Relaxed point defects in NaLuSe2 (R-3m)

Each is one defect in a periodic cell, named by the atoms that it adds and removes. Nearby atoms may have rearranged, and its site needn't be the most stable one. Unless it was free, the lattice is the bulk crystal's, which may come from another functional.

One Se vacancy (Lu12Na12Se23, charge +2), loosely relaxed in r2SCAN+rVV10:
47
Lattice="-8.054 2.325 -6.8606 -2.0135 -8.1374 -6.8606 -10.0674 1.1625 6.8606" pbc="T T T"
Lu -10.065 -3.246 -10.465
Se -6.109 -5.845 -8.71
Se -12.036 -2.364 -8.727
Se -8.119 -2.36 -8.713
Na -4.048 -4.651 -6.878
Na -20.121 -4.638 -6.855
Na -16.095 -4.623 -6.883
Na -10.055 -1.162 -6.866
Na -6.053 -1.176 -6.877
Na -12.215 -4.566 -6.761
Na -7.936 -4.574 -6.743
Se -12.185 -0.056 -5.091
Se -8.054 -6.98 -5.021
Se -14.138 -3.49 -4.974
Se -10.076 -3.481 -5.019
Se -6.002 -3.462 -4.981
Se -3.969 -7 -4.945
Se -18.18 -3.523 -4.914
Se -8.05 0.067 -4.944
Lu -10.284 1.04 -3.631
Lu -5.827 1.038 -3.605
Lu -14.044 -5.804 -3.398
Lu -10.046 -5.798 -3.435
Lu -6.037 -5.812 -3.444
Lu -12.119 -2.36 -3.416
Lu -16.122 -2.333 -3.386
Lu -8.054 -2.318 -3.442
Lu -4.021 -2.312 -3.384
Lu -14.152 1.152 -3.419
Se -8.042 -4.641 -1.863
Se -10.052 -1.095 -1.892
Se -6.059 -1.1 -1.859
Se -12.02 2.307 -1.895
Se -12.066 -4.64 -1.834
Se -14.1 -1.162 -1.842
Se -1.997 -1.151 -1.833
Se -16.092 2.339 -1.831
Na -12.033 0.029 -0.073
Na -10.045 -3.49 -0.022
Na -6.092 -3.515 -0.036
Na -4.028 0.016 -0.011
Na -8.059 -0.151 0.107
Se -12.069 -2.217 1.796
Se -13.997 1.123 1.79
Se -10.049 1.18 1.846
Se -8.084 -2.362 1.887
Lu -10.034 -1.111 3.463

One Lu vacancy (Lu11Na12Se24, charge -3), relaxed in r2SCAN+rVV10:
47
Lattice="-8.054 2.325 -6.8606 -2.0135 -8.1374 -6.8606 -10.0674 1.1625 6.8606" pbc="T T T"
Lu -10.073 -3.48 -10.297
Se -10.074 -5.823 -8.729
Se -6.061 -5.811 -8.735
Se -8.058 -2.352 -8.737
Se -12.062 -2.336 -8.738
Na -16.15 -4.626 -6.943
Na -12.022 -4.688 -6.782
Na -8.114 -4.689 -6.789
Na -10.06 -1.158 -6.848
Se -7.959 -7.025 -5.066
Se -10.06 -3.385 -5.068
Se -4.007 -6.982 -4.993
Se -18.109 -3.486 -5
Se -14.105 -3.495 -5.02
Se -6.027 -3.486 -5.029
Se -12.095 -0.014 -4.974
Se -8.047 0.014 -4.993
Lu -10.082 1.152 -3.45
Lu -13.982 -5.807 -3.432
Lu -6.151 -5.817 -3.434
Lu -12.026 -2.421 -3.436
Lu -8.111 -2.426 -3.434
Lu -16.087 -2.317 -3.418
Lu -4.026 -2.335 -3.437
Lu -6.031 1.143 -3.436
Lu -14.151 1.25 -3.434
Se -14.074 -1.157 -1.894
Se -10.055 -1.157 -1.852
Se -6.035 -1.152 -1.878
Se -12.068 2.326 -1.852
Se -12.174 -4.605 -1.8
Se -7.933 -4.585 -1.793
Se -2.025 -1.173 -1.845
Se -16.115 2.217 -1.798
Na -12.02 -6.941 -0.076
Na -10.072 -3.554 -0.087
Na -14.102 -3.49 -0.022
Na -6.006 -3.472 -0.005
Na -16.11 -0.013 -0.023
Na -12.113 -0.023 -0.005
Na -4.021 -0.005 0.017
Na -8.054 0.058 0.083
Se -8.062 -2.339 1.84
Se -10.189 1.089 1.79
Se -12.082 -2.345 1.869
Se -14.106 1.161 1.87
Lu -10.004 -1.075 3.426

One interstitial Se atom (Lu12Na12Se25, charge -2), loosely relaxed in r2SCAN+rVV10:
49
Lattice="-8.054 2.325 -6.8606 -2.0135 -8.1374 -6.8606 -10.0674 1.1625 6.8606" pbc="T T T"
Na -10.055 -5.803 -13.657
Lu -10.081 -3.584 -10.041
Se -6.003 -5.809 -8.669
Se -12.087 -2.259 -8.659
Se -8.032 -2.297 -8.668
Se -10.192 -5.887 -8.525
Na -4.03 -4.692 -6.858
Na -6.078 -1.14 -6.86
Na -16.155 -4.642 -6.826
Na -12.125 -4.581 -6.821
Na -8.049 -4.647 -6.806
Na -14.047 -1.134 -6.81
Na -10.046 -1.12 -6.827
Se -7.964 -6.942 -4.961
Se -14.12 -3.502 -5.023
Se -6.009 -3.468 -5.023
Se -9.996 -3.426 -4.961
Se -12.103 -0.012 -4.952
Se -4.034 -7.043 -4.924
Se -18.177 -3.519 -4.882
Se -8.116 0.028 -4.923
Lu -14.09 -5.946 -3.611
Lu -3.898 -2.254 -3.581
Lu -12.082 -2.395 -3.455
Lu -14.156 1.196 -3.456
Lu -5.978 -5.757 -3.426
Lu -16.181 -2.37 -3.432
Lu -7.977 -2.3 -3.425
Lu -10.075 1.159 -3.404
Lu -9.949 -5.742 -3.241
Lu -6.127 1.201 -3.182
Se -14.169 -1.206 -1.933
Se -10.021 -1.24 -1.879
Se -12.126 2.408 -1.879
Se -12.101 -4.655 -1.844
Se -7.93 -4.581 -1.761
Se -5.987 -1.199 -1.8
Se -16.122 2.313 -1.845
Se -1.986 -1.149 -1.747
Na -12.11 -0.011 -0.783
Na -10.083 -3.531 0.031
Na -8.016 -0.076 0.04
Na -3.978 -0.002 0.032
Se -12.076 0 1.705
Se -8.079 -2.344 1.838
Se -12.1 -2.883 1.923
Se -14.586 1.421 1.925
Se -9.569 1.449 1.89
Lu -10.178 -1.095 3.25

One interstitial Lu atom (Lu13Na12Se24, charge +3), loosely relaxed in r2SCAN+rVV10:
49
Lattice="-8.054 2.325 -6.8606 -2.0135 -8.1374 -6.8606 -10.0674 1.1625 6.8606" pbc="T T T"
Lu -10.106 -3.58 -10.241
Se -6.076 -5.847 -8.778
Se -8.104 -2.34 -8.781
Se -10.121 -5.843 -8.676
Se -12.077 -2.378 -8.643
Na -4.042 -5.315 -7.012
Na -6.626 -0.843 -7.019
Na -8.074 -4.662 -6.923
Na -16.114 -4.6 -6.878
Na -20.096 -4.629 -6.837
Na -12.066 -4.628 -6.81
Na -14.135 -1.186 -6.8
Na -10.084 -1.178 -6.813
Se -8.014 -6.918 -5.03
Se -18.178 -3.519 -5.017
Se -14.108 -3.513 -5.006
Se -10 -3.481 -5.032
Se -5.993 -3.46 -4.99
Se -12.107 -0.015 -5.013
Se -4.039 -7.037 -4.943
Se -8.111 0.019 -4.944
Lu -16.19 -2.373 -3.513
Lu -12.021 -2.363 -3.527
Lu -14.098 1.234 -3.527
Lu -6.031 -5.864 -3.38
Lu -14.016 -5.772 -3.407
Lu -9.985 -5.763 -3.426
Lu -8.095 -2.295 -3.383
Lu -10.131 1.125 -3.405
Lu -6.138 1.178 -3.38
Lu -4.011 -2.315 -2.996
Se -14.112 -1.173 -1.993
Se -12.021 -4.629 -1.873
Se -7.997 -4.618 -1.859
Se -10.078 -1.211 -1.854
Se -16.06 2.369 -1.875
Se -6.087 -1.132 -1.783
Se -1.936 -1.117 -1.778
Se -12.128 2.336 -1.85
Na -11.486 0.335 -0.108
Na -10.026 -3.516 -0.019
Na -4.05 -0.007 0.048
Na -8.025 0.003 0.054
Lu -14.08 -1.152 0.615
Se -12.111 -2.306 1.88
Se -8.083 -2.324 1.855
Se -14.093 1.128 1.881
Se -9.99 1.208 1.926
Lu -9.994 -1.113 3.453

Lu in place of one Na atom (Lu13Na11Se24, charge +2), loosely relaxed in r2SCAN+rVV10:
48
Lattice="-8.054 2.325 -6.8606 -2.0135 -8.1374 -6.8606 -10.0674 1.1625 6.8606" pbc="T T T"
Lu -10.065 -3.452 -10.282
Se -10.066 -5.812 -8.767
Se -6.06 -5.795 -8.734
Se -8.048 -2.354 -8.731
Se -12.09 -2.343 -8.741
Na -16.018 -4.653 -6.856
Na -12.07 -4.673 -6.86
Na -8.081 -4.667 -6.866
Na -4.063 -4.591 -6.863
Na -10.114 -1.232 -6.862
Na -6.006 -1.224 -6.86
Se -3.973 -7.004 -5.114
Se -18.172 -3.519 -5.111
Se -8.051 0.058 -5.113
Se -8.073 -6.992 -4.977
Se -14.074 -3.489 -4.979
Se -10.091 -3.497 -4.981
Se -6.048 -3.492 -5.015
Se -12.09 -0.006 -5.006
Lu -14.124 -5.803 -3.443
Lu -10.057 -5.808 -3.438
Lu -6.069 -5.797 -3.434
Lu -8.057 -2.361 -3.434
Lu -16.078 -2.306 -3.425
Lu -12.078 -2.29 -3.429
Lu -4.059 -2.347 -3.44
Lu -14.064 1.144 -3.429
Lu -6.01 1.146 -3.423
Lu -10.08 1.154 -3.428
Se -8.047 -4.648 -1.858
Se -10.045 -1.155 -1.883
Se -6.059 -1.164 -1.884
Se -12.062 2.34 -1.886
Se -12.086 -4.709 -1.751
Se -14.088 -1.161 -1.847
Se -1.967 -1.136 -1.754
Se -16.159 2.349 -1.75
Na -6.043 -3.488 -0.001
Na -10.039 -3.419 0.006
Na -12.055 0.017 0.002
Na -8.064 0.015 -0.004
Na -4.117 0.006 -0.006
Lu -0.001 -0.004 -0.005
Se -12.088 -2.297 1.866
Se -8.046 -2.309 1.878
Se -14.075 1.14 1.868
Se -10.069 1.159 1.9
Lu -10.071 -1.197 3.419
